Relaxed structures from a DFT study of La on Hf's site in a stack of amorphous HfO2 between W(110) electrodes with 6.2 more O per nm²

They can include metastable forms and reference structures, such as a clean host or a free molecule. Learned potentials proposed many of the starting structures, and made any amorphous part.

A periodic cell (Hf52O118W80), relaxed in r2SCAN:
250
Lattice="10.3903 0 0 -0.9665 10.9352 0 -1.0394 0.0606 28.8357" pbc="T T T"
W 0.109 2.016 0.028
W 7.851 2.544 0.036
W 5.136 3.355 0.007
W 7.661 5.362 0.016
W 7.132 10.811 0.021
W 2.516 4.039 0.057
W -0.136 4.803 0.293
W 0.839 8.529 2.136
W 3.243 10.586 2.141
W 1.558 0.319 2.182
W 9.31 0.992 2.222
W 6.625 1.676 2.236
W 3.976 2.359 2.173
W 1.336 3.021 2.236
W 6.413 4.4 2.221
W 3.749 5.09 2.222
W 8.795 6.51 2.234
W 6.165 7.144 2.172
W 3.516 7.854 2.176
W 8.581 9.191 2.162
W 5.926 9.877 2.159
W 9.051 3.713 2.268
W 1.091 5.812 2.25
W 5.409 0.681 4.423
W 4.941 6.162 4.43
W 2.285 6.843 4.447
W 7.359 8.206 4.44
W 4.687 8.9 4.409
W 2.032 9.572 4.44
W -0.621 10.246 4.437
W 2.751 1.353 4.455
W 0.101 2.038 4.49
W 7.835 2.722 4.471
W 5.167 3.416 4.457
W 2.517 4.096 4.45
W -0.151 4.771 4.462
W 7.585 5.457 4.46
W -0.389 7.518 4.451
W 7.115 10.927 4.455
W 1.022 5.802 6.647
W 3.497 7.884 6.644
W 0.807 8.582 6.649
W 9.306 1.002 6.721
W 6.629 1.713 6.665
W 3.954 2.394 6.673
W 1.307 3.074 6.742
W 6.384 4.426 6.694
W 3.741 5.11 6.685
W 8.794 6.48 6.747
W 6.138 7.172 6.661
W 8.552 9.207 6.709
W 5.909 9.895 6.655
W 3.237 10.592 6.701
W 1.555 0.327 6.772
W 9.044 3.768 6.754
W 2.192 6.88 8.601
W 5.476 0.717 8.748
W 4.915 6.148 8.847
W 8.087 0.029 8.858
W 7.925 2.696 8.886
W 2.513 4.181 8.85
W -0.298 7.425 8.89
W 7.301 8.164 8.903
W 4.737 8.79 8.918
W -0.553 10.161 8.93
W 0.269 2.052 9.007
W 5.251 3.333 8.968
W 7.465 5.441 9.015
W 2.057 9.675 8.996
W 3.02 1.478 9.053
W -0.11 4.707 9.179
O 3.215 5.917 10.163
O 5.36 10.412 10.223
O 7.903 9.664 10.259
O 3.493 3.212 10.394
O 8.302 4.127 10.356
O 5.705 4.87 10.396
O 7.852 6.91 10.434
O 0.585 0.645 10.469
O 3.332 8.764 10.536
O 8.264 1.408 10.651
O 0.348 3.268 10.685
O 0.015 6.337 10.741
O 3.062 0.167 10.835
Hf 1.697 7.612 11.382
Hf 6.754 2.854 11.516
Hf 3.912 4.853 11.844
O -0.048 8.639 11.815
Hf 3.807 10.46 11.875
Hf 6.89 10.528 11.91
Hf 8.935 7.227 12.116
Hf 0.478 10.586 12.067
O 6.224 1.017 12.206
Hf -0.147 2.35 12.381
O 9.768 0.164 12.577
O 2.323 6.137 12.589
O 5.33 9.224 12.558
O 5.405 3.671 12.755
O 2.277 9.188 12.774
O 1.64 1.567 12.948
O 8.283 2.932 12.929
O 7.803 8.797 12.943
O 4.893 6.164 13.133
O 7.572 6.238 13.356
O 3.072 3.933 13.545
O 0.211 3.967 13.558
O -0.233 6.45 13.563
O 4.01 0.41 13.673
Hf 6.05 7.733 13.806
O 7.643 0.098 14.22
O 0.204 9.858 14.185
Hf 1.539 5.287 14.286
Hf 3.01 2.004 14.443
Hf 8.868 5.126 14.473
O -0.545 1.399 14.643
Hf 5.115 4.682 14.643
Hf 8.639 10.191 14.55
Hf 7.896 2.152 14.795
Hf 2.165 9.715 14.804
O 6.929 3.946 14.954
O 4.439 8.692 15.023
O 7.171 8.759 15.391
O 4.49 2.875 15.602
O 3.317 5.473 15.581
O 5.689 6.578 15.652
O 2.232 0.66 15.799
O 9.198 3.418 15.772
O 2.076 7.889 15.788
O 1.727 3.203 15.863
Hf 5.487 10.268 15.851
O 0.326 5.63 15.966
O 8.153 5.933 16.167
O 3.519 10.679 16.231
O 6.797 1.362 16.302
Hf 0.308 1.801 16.482
O 8.791 10.813 16.524
Hf 3.96 7.26 16.697
Hf 7.238 7.542 17.142
O -1.102 8.064 17.209
Hf 2.903 4.143 17.269
Hf 0.808 7.337 17.357
Hf 5.521 2.407 17.497
O 4.891 4.409 17.548
Hf 9.091 4.656 17.473
O 5.947 9.385 17.534
O 0.875 9.463 17.558
Hf 2.245 10.902 17.8
O 2.634 6.126 17.871
O 3.512 2.145 17.966
O -0.62 2.774 18.04
O 1.164 0.88 18.227
O 7.4 3.554 18.246
O 3.376 8.819 18.2
O 5.444 6.863 18.282
Hf -1.02 9.923 18.296
O 0.02 5.675 18.495
O 5.638 0.649 18.616
O 7.843 6.023 18.723
O 8.672 0.359 19.038
O 7.746 8.645 18.968
O 1.932 3.914 19.107
Hf 6.074 5.034 19.116
O 1.338 7.629 19.423
Hf 6.165 10.063 19.524
Hf 8.392 2.267 19.682
O 5.548 3.096 19.698
O 3.125 0.341 19.847
Hf 1.746 2.012 19.859
Hf 1.267 5.651 20.061
Hf 3.123 8.214 20.083
O -0.53 9.864 20.247
Hf 4.875 1.348 20.433
O -0.199 2.546 20.454
Hf 7.967 7.219 20.475
O 4.358 9.932 20.683
O 7.073 1.001 20.88
O 3.12 6.268 20.901
O -0.545 6.753 20.945
O 6.555 5.72 20.97
O 3.31 2.577 21.111
O 6.686 8.702 21.136
O 8.119 3.468 21.524
O 2.079 9.072 21.598
O 1.264 1.265 21.821
O 0.819 4.768 21.832
Hf 0.402 10.1 21.904
Hf -0.334 3.136 22.42
O 4.959 1.1 22.501
O 4.227 7.986 22.612
O 7.938 6.937 22.695
Hf 3.662 9.955 22.767
Hf 7.214 4.888 22.919
Hf 7.045 1.276 22.985
Hf 2.769 2.09 23.038
Hf 3.419 6.034 23.002
Hf -0.266 6.58 22.951
Hf 6.2 8.032 23.029
O -0.561 8.84 23.114
O 9.028 1.457 23.224
O 5.82 10.118 23.308
O 1.898 10.902 23.302
O 3.161 4.087 23.52
O -1.141 4.775 23.53
O 5.497 6.006 23.454
O 1.648 6.825 23.529
O 6.496 3.146 23.633
O 0.874 2.55 24.023
O 3.823 9.956 24.856
O -0.64 6.986 24.987
O 1.003 0.063 25.075
O 6.803 1.115 25.114
O 3.317 1.916 25.052
O 6.207 8.105 25.074
Hf -0.55 1.339 25.163
O 7.311 5.24 25.178
O 3.483 6.279 25.22
O 1.247 8.899 25.245
Hf -0.801 9.114 25.201
O 7.96 10.383 25.157
Hf 2.066 10.805 25.421
O 8.791 3.045 25.544
O 1.092 4.921 25.508
Hf 2.928 3.912 25.63
O 4.932 4.243 25.71
Hf 5.853 10.092 25.665
Hf 6.624 3.093 25.76
Hf 1.581 6.969 25.76
Hf -0.992 5.006 25.947
Hf 5.524 6.242 25.909
O -0.053 1.03 27.33
O 0.097 6.588 27.253
O -0.642 9.096 27.349
O 2.821 0.159 27.415
O 2.447 2.958 27.443
O 7.234 4.072 27.434
O 4.764 7.633 27.379
O 4.585 10.414 27.398
O 5.231 2.276 27.494
O 2.144 8.263 27.486
O 7.028 9.68 27.459
O -0.27 3.852 27.612
W 1.714 1.323 28.727
W -1.251 7.491 28.716
W 6.463 8.018 28.733
W 3.752 8.814 28.739
W 1.071 9.527 28.742
W -1.637 10.322 28.709
W 4.455 0.631 28.756
W 4.094 6.058 28.797
W 1.451 6.745 28.831

A periodic cell (Hf51LaO118W80), relaxed in HSE06:
250
Lattice="10.3903 0 0 -0.9665 10.9352 0 -1.0394 0.0606 28.8357" pbc="T T T"
W 5.091 3.352 0.038
W 7.633 5.367 0.036
W 5.095 6.017 0.003
W 2.457 6.7 0.026
W 7.094 10.812 0.034
W 0.081 2.022 0.058
W 7.803 2.55 0.054
W 2.479 4.045 0.08
W -0.161 4.815 0.321
W 0.808 8.532 2.149
W 1.529 0.322 2.197
W 9.28 0.997 2.23
W 6.597 1.677 2.25
W 3.947 2.363 2.187
W 1.307 3.021 2.248
W 6.383 4.402 2.233
W 3.713 5.09 2.241
W 8.762 6.518 2.244
W 6.135 7.141 2.186
W 3.483 7.856 2.19
W 8.548 9.195 2.181
W 5.897 9.877 2.167
W 3.211 10.588 2.155
W 9.021 3.716 2.277
W 1.056 5.811 2.268
W 5.374 0.686 4.423
W 4.91 6.165 4.431
W 7.329 8.208 4.437
W 4.654 8.905 4.41
W -0.651 10.246 4.438
W 2.717 1.35 4.464
W 0.068 2.038 4.494
W 7.802 2.723 4.47
W 5.131 3.417 4.463
W 2.485 4.097 4.457
W -0.183 4.774 4.463
W 7.552 5.456 4.456
W 2.252 6.846 4.459
W -0.418 7.52 4.457
W 1.999 9.574 4.453
W 7.083 10.929 4.457
W 6.102 7.178 6.645
W 3.457 7.881 6.641
W 5.868 9.897 6.627
W 9.273 0.992 6.707
W 6.592 1.715 6.661
W 3.922 2.399 6.679
W 1.274 3.067 6.747
W 9.013 3.764 6.739
W 6.356 4.435 6.686
W 3.711 5.108 6.682
W 0.986 5.803 6.651
W 8.772 6.477 6.739
W 0.763 8.578 6.661
W 8.52 9.202 6.697
W 3.203 10.59 6.704
W 1.517 0.325 6.779
W 2.156 6.881 8.582
W 5.449 0.72 8.735
W 8.052 0.032 8.845
W 2.505 4.191 8.828
W 4.889 6.159 8.82
W 7.276 8.188 8.839
W 7.902 2.704 8.85
W -0.381 7.402 8.914
W 4.713 8.821 8.898
W -0.59 10.15 8.926
W 0.215 2.038 9.014
W 5.218 3.351 8.983
W 7.428 5.427 8.976
W 2.04 9.663 8.988
W 3.024 1.5 9.05
W -0.133 4.667 9.171
O 3.183 5.932 10.148
O 8.107 6.974 10.243
O 7.907 9.664 10.206
O 5.368 10.408 10.175
O 8.302 4.136 10.308
O 5.719 4.949 10.331
O 0.63 0.628 10.428
O 3.489 3.223 10.366
O 8.273 1.356 10.532
O 3.348 8.757 10.508
O 0.315 3.228 10.668
O 0.091 6.275 10.717
O 3.082 0.132 10.792
Hf 1.757 7.579 11.372
Hf 6.776 2.79 11.497
Hf 3.941 4.857 11.81
O 0.014 8.603 11.794
Hf 3.833 10.432 11.858
Hf 6.932 10.503 11.894
Hf 0.515 10.557 12.047
Hf 9.007 7.203 12.087
O 6.271 0.97 12.178
Hf -0.078 2.33 12.41
O 9.815 0.146 12.538
O 5.38 9.204 12.499
O 2.372 6.125 12.597
O 5.431 3.66 12.666
O 2.32 9.172 12.746
O 1.711 1.536 12.921
O 8.325 2.813 12.862
O 7.85 8.773 12.893
O 4.945 6.147 13.087
O 7.614 6.222 13.251
O 3.128 3.919 13.507
O 0.238 3.961 13.53
O -0.194 6.434 13.544
O 4.067 0.385 13.654
Hf 6.099 7.722 13.772
O 0.252 9.859 14.144
O 7.697 0.078 14.186
Hf 1.584 5.257 14.289
Hf 3.079 2.003 14.425
Hf 8.877 5.104 14.414
Hf 8.686 10.186 14.537
O -0.496 1.386 14.611
Hf 5.151 4.685 14.597
Hf 7.938 2.141 14.781
O 6.997 3.957 14.802
Hf 2.213 9.711 14.791
O 4.485 8.693 14.949
O 7.222 8.755 15.349
O 4.601 2.842 15.515
O 3.368 5.478 15.532
O 5.737 6.567 15.59
O 9.23 3.41 15.707
O 2.281 0.648 15.789
O 1.808 3.196 15.778
O 2.126 7.942 15.82
Hf 5.517 10.245 15.816
O 0.416 5.595 15.982
O 8.235 5.965 16.076
O 3.544 10.623 16.239
O 6.837 1.327 16.271
Hf 0.411 1.77 16.45
O -1.521 10.798 16.496
Hf 4.022 7.302 16.694
Hf 7.298 7.519 17.109
O -1.055 8.061 17.22
Hf 2.896 4.201 17.25
Hf 9.192 4.686 17.388
Hf 0.883 7.345 17.423
Hf 5.535 2.378 17.454
O 4.857 4.365 17.529
O 5.921 9.273 17.462
O 0.915 9.449 17.668
O 2.698 6.188 17.788
Hf 2.266 10.904 17.831
O 3.505 2.151 17.918
O 7.363 3.654 17.907
O -0.346 2.895 17.951
O 5.523 6.794 18.205
O 1.169 0.873 18.264
O 3.426 8.766 18.289
Hf -1.037 9.892 18.322
O 0.083 5.674 18.5
O 5.617 0.592 18.584
O 7.915 5.995 18.68
O 8.639 0.152 18.987
Hf 6.146 4.99 18.993
O 7.723 8.559 18.955
O 2.111 4.028 19.133
O 1.337 7.54 19.496
Hf 6.113 9.96 19.489
O 5.728 2.997 19.611
La 8.381 2.296 19.673
O 3.138 0.389 19.848
Hf 1.793 2.13 19.829
Hf 1.185 5.578 20.179
Hf 3.084 8.19 20.168
O -0.576 9.786 20.281
Hf 4.91 1.302 20.431
Hf 7.932 7.15 20.469
O 0.074 3.148 20.551
O 4.287 9.93 20.713
O 6.676 5.539 20.913
O 6.992 0.837 20.961
O 3.076 6.249 20.951
O -0.604 6.66 20.986
O 3.373 2.609 21.096
O 6.546 8.568 21.081
O 2.022 9.113 21.624
O 1.261 1.303 21.748
O 8.079 3.279 21.897
Hf 0.356 10.146 21.907
O 0.926 5.007 22.146
O 4.929 1.131 22.531
Hf -0.294 3.248 22.54
O 4.15 8.002 22.634
O 7.878 6.954 22.707
Hf 3.642 9.989 22.785
Hf 7.086 1.394 22.961
Hf 2.818 2.091 23.01
Hf 7.177 4.898 22.993
Hf 3.307 6.041 23.018
Hf -0.268 6.651 23.004
Hf 6.134 8.037 23.034
O -0.577 8.881 23.161
O 9.101 1.394 23.255
O 5.801 10.115 23.336
O 1.857 10.928 23.327
O 5.429 6.016 23.416
O 3.163 4.08 23.554
O -1.16 4.86 23.603
O 1.641 6.978 23.649
O 6.36 3.182 23.71
O 0.903 2.556 24.053
O 3.795 10.014 24.882
O -0.67 7.025 25.043
O 0.967 0.095 25.127
O 6.852 1.138 25.11
O 3.311 1.933 25.061
O 6.122 8.101 25.098
Hf -0.599 1.336 25.171
O 7.253 5.252 25.213
Hf -0.811 9.138 25.239
O 7.938 10.371 25.213
O 3.444 6.245 25.277
O 1.219 8.945 25.344
Hf 2.032 10.848 25.435
O 8.771 3.077 25.541
O 1.053 4.951 25.538
Hf 2.89 3.913 25.624
Hf 5.826 10.109 25.64
Hf 6.586 3.096 25.779
O 4.885 4.242 25.789
Hf 1.564 6.996 25.8
Hf 5.473 6.242 25.94
Hf -1.013 5.033 25.964
O 0.071 6.614 27.297
O 2.791 0.165 27.45
O -0.065 1.011 27.409
O 4.722 7.624 27.434
O -0.662 9.105 27.417
O 4.555 10.41 27.433
O 5.175 2.257 27.547
O 2.418 2.972 27.478
O 7.172 4.063 27.465
O 2.121 8.269 27.54
O 6.996 9.682 27.495
O -0.31 3.864 27.64
W 1.685 1.336 28.745
W -1.276 7.5 28.746
W -1.687 10.329 28.734
W 4.415 0.631 28.769
W 6.427 8.029 28.75
W 3.725 8.823 28.761
W 1.055 9.546 28.763

A periodic cell (Hf52O118W80), relaxed in HSE06:
250
Lattice="10.3903 0 0 -0.9665 10.9352 0 -1.0394 0.0606 28.8357" pbc="T T T"
W 0.093 2.014 0.047
W 7.813 2.542 0.04
W 5.096 3.339 0.033
W 7.642 5.355 0.024
W 2.473 6.698 0.004
W 7.104 10.803 0.03
W 2.488 4.037 0.078
W -0.152 4.812 0.316
W 0.818 8.527 2.141
W 3.22 10.583 2.147
W 1.537 0.317 2.192
W 9.29 0.992 2.223
W 6.605 1.672 2.244
W 3.955 2.356 2.185
W 1.314 3.016 2.242
W 6.39 4.397 2.225
W 3.722 5.087 2.231
W 8.771 6.511 2.236
W 6.144 7.136 2.176
W 3.494 7.849 2.179
W 8.559 9.19 2.172
W 5.907 9.872 2.162
W 9.027 3.709 2.269
W 1.067 5.808 2.26
W 5.383 0.68 4.421
W 4.917 6.161 4.426
W 7.337 8.202 4.433
W 4.66 8.9 4.407
W 2.008 9.569 4.446
W -0.645 10.241 4.435
W 2.725 1.346 4.459
W 0.075 2.033 4.49
W 7.811 2.716 4.466
W 5.14 3.413 4.458
W 2.495 4.093 4.451
W -0.175 4.768 4.457
W 7.56 5.451 4.452
W 2.262 6.84 4.453
W -0.412 7.515 4.45
W 7.091 10.924 4.455
W 0.994 5.8 6.644
W 6.11 7.174 6.646
W 3.464 7.88 6.639
W 5.875 9.892 6.629
W 9.281 0.989 6.713
W 6.598 1.712 6.658
W 3.932 2.394 6.676
W 1.282 3.066 6.739
W 9.02 3.76 6.74
W 6.363 4.43 6.683
W 3.719 5.105 6.679
W 8.777 6.472 6.736
W 0.773 8.574 6.656
W 8.526 9.198 6.699
W 3.211 10.586 6.705
W 1.524 0.319 6.777
W 2.159 6.877 8.584
W 5.46 0.711 8.739
W 8.049 0.028 8.846
W 2.503 4.192 8.83
W 4.89 6.152 8.821
W 7.907 2.7 8.852
W -0.363 7.399 8.9
W 7.276 8.179 8.852
W 4.715 8.811 8.904
W -0.584 10.146 8.927
W 0.248 2.043 9.015
W 5.216 3.339 8.991
W 7.426 5.424 8.986
W 2.036 9.672 8.995
W 3.03 1.511 9.05
W -0.131 4.666 9.177
O 3.192 5.923 10.143
O 7.896 9.661 10.218
O 5.361 10.396 10.197
O 8.302 4.129 10.313
O 5.717 4.94 10.347
O 8.034 6.952 10.293
O 0.586 0.625 10.44
O 3.488 3.23 10.383
O 3.336 8.764 10.517
O 8.246 1.359 10.552
O 0.309 3.236 10.688
O 0.064 6.299 10.73
O 3.05 0.158 10.807
Hf 1.717 7.599 11.361
Hf 6.758 2.793 11.488
Hf 3.94 4.861 11.81
O -0.022 8.617 11.827
Hf 3.812 10.453 11.84
Hf 6.907 10.508 11.891
Hf 0.483 10.571 12.042
Hf 8.975 7.212 12.094
O 6.252 0.977 12.194
Hf -0.107 2.354 12.415
O 5.349 9.223 12.541
O 9.781 0.169 12.565
O 2.368 6.141 12.584
O 5.428 3.67 12.7
O 2.296 9.192 12.753
O 1.675 1.549 12.939
O 8.299 2.822 12.877
O 7.823 8.795 12.921
O 4.936 6.158 13.116
O 7.622 6.26 13.347
O 3.104 3.934 13.526
O -0.19 6.45 13.536
O 0.218 3.974 13.573
O 4.032 0.408 13.66
Hf 6.076 7.741 13.8
O 7.67 0.098 14.229
O 0.225 9.864 14.168
Hf 1.576 5.291 14.267
Hf 3.041 2.006 14.435
Hf 8.914 5.169 14.507
Hf 8.66 10.201 14.542
O -0.519 1.408 14.643
Hf 5.146 4.687 14.613
Hf 7.924 2.163 14.782
Hf 2.188 9.725 14.78
O 6.985 3.971 14.874
O 4.476 8.699 15.017
O 7.2 8.763 15.387
O 4.537 2.879 15.567
O 3.342 5.472 15.568
O 5.708 6.579 15.63
O 2.261 0.656 15.789
O 9.212 3.43 15.78
O 2.106 7.913 15.797
O 1.756 3.201 15.86
O 0.336 5.654 15.931
Hf 5.513 10.274 15.851
O 8.165 5.934 16.195
O 3.541 10.673 16.228
O 6.818 1.375 16.287
Hf 0.331 1.801 16.486
O 8.829 10.816 16.52
Hf 3.983 7.266 16.689
Hf 7.26 7.551 17.152
O -1.083 8.072 17.227
Hf 2.928 4.149 17.262
Hf 0.83 7.344 17.358
Hf 5.535 2.401 17.494
O 4.918 4.399 17.534
Hf 9.099 4.647 17.49
O 5.974 9.382 17.532
O 0.891 9.464 17.585
Hf 2.254 10.912 17.784
O 3.535 2.146 17.924
O 2.653 6.128 17.85
O -0.608 2.767 18.043
O 1.186 0.891 18.223
O 3.404 8.802 18.214
O 7.421 3.552 18.27
O 5.478 6.848 18.259
Hf -1.004 9.929 18.307
O 0.049 5.666 18.481
O 5.666 0.653 18.62
O 7.862 6.022 18.735
O 8.683 0.351 19.043
O 7.762 8.648 18.985
O 1.963 3.913 19.108
Hf 6.091 5.028 19.11
O 1.348 7.616 19.425
Hf 6.17 10.059 19.528
Hf 8.414 2.253 19.69
O 5.54 3.094 19.681
O 3.151 0.369 19.823
Hf 1.762 2.015 19.872
Hf 1.276 5.645 20.067
Hf 3.115 8.226 20.097
O -0.512 9.888 20.261
Hf 4.89 1.349 20.438
O -0.185 2.552 20.463
Hf 7.97 7.213 20.484
O 4.36 9.937 20.691
O 7.085 0.997 20.881
O 3.113 6.285 20.919
O 6.576 5.699 20.966
O -0.541 6.751 20.957
O 3.32 2.572 21.13
O 6.664 8.677 21.136
O 8.124 3.448 21.535
O 2.079 9.103 21.604
O 1.278 1.265 21.824
O 0.825 4.765 21.833
Hf 0.397 10.11 21.929
Hf -0.339 3.148 22.428
O 4.976 1.097 22.503
O 4.215 7.996 22.641
O 7.933 6.942 22.697
Hf 3.666 9.967 22.783
Hf 7.216 4.89 22.921
Hf 7.054 1.276 22.991
Hf 3.417 6.038 23.026
Hf -0.269 6.594 22.966
Hf 6.191 8.03 23.043
Hf 2.759 2.105 23.06
O -0.564 8.843 23.138
O 9.036 1.452 23.239
O 5.82 10.115 23.32
O 1.9 10.916 23.321
O 5.499 6.009 23.438
O -1.145 4.789 23.519
O 6.509 3.145 23.632
O 3.151 4.095 23.552
O 1.644 6.826 23.552
O 0.861 2.547 24.023
O 3.82 9.987 24.87
O -0.638 6.99 25.001
O 0.992 0.067 25.09
O 6.817 1.117 25.114
O 3.295 1.927 25.071
O 6.18 8.106 25.09
Hf -0.56 1.342 25.173
O 7.313 5.238 25.19
O 3.488 6.272 25.234
Hf -0.797 9.117 25.231
O 7.959 10.38 25.181
O 1.245 8.907 25.27
Hf 2.056 10.816 25.435
O 1.091 4.93 25.537
O 8.798 3.06 25.556
Hf 2.938 3.929 25.671
O 4.943 4.237 25.71
Hf 5.849 10.096 25.681
Hf 6.642 3.097 25.755
Hf 1.585 6.97 25.778
Hf 5.528 6.23 25.945
Hf -0.989 5.025 25.982
O 0.096 6.614 27.264
O 2.801 0.155 27.435
O -0.054 1.019 27.37
O 7.161 4.057 27.444
O 4.748 7.626 27.408
O -0.648 9.105 27.383
O 4.565 10.401 27.421
O 5.175 2.25 27.54
O 2.425 2.959 27.471
O 2.131 8.274 27.512
O 7.013 9.675 27.484
O -0.294 3.859 27.636
W 1.696 1.331 28.733
W -1.262 7.489 28.728
W 6.436 8.016 28.743
W 3.737 8.81 28.749
W -1.666 10.326 28.723
W 4.427 0.622 28.764
W 4.066 6.063 28.804
W 1.061 9.537 28.75
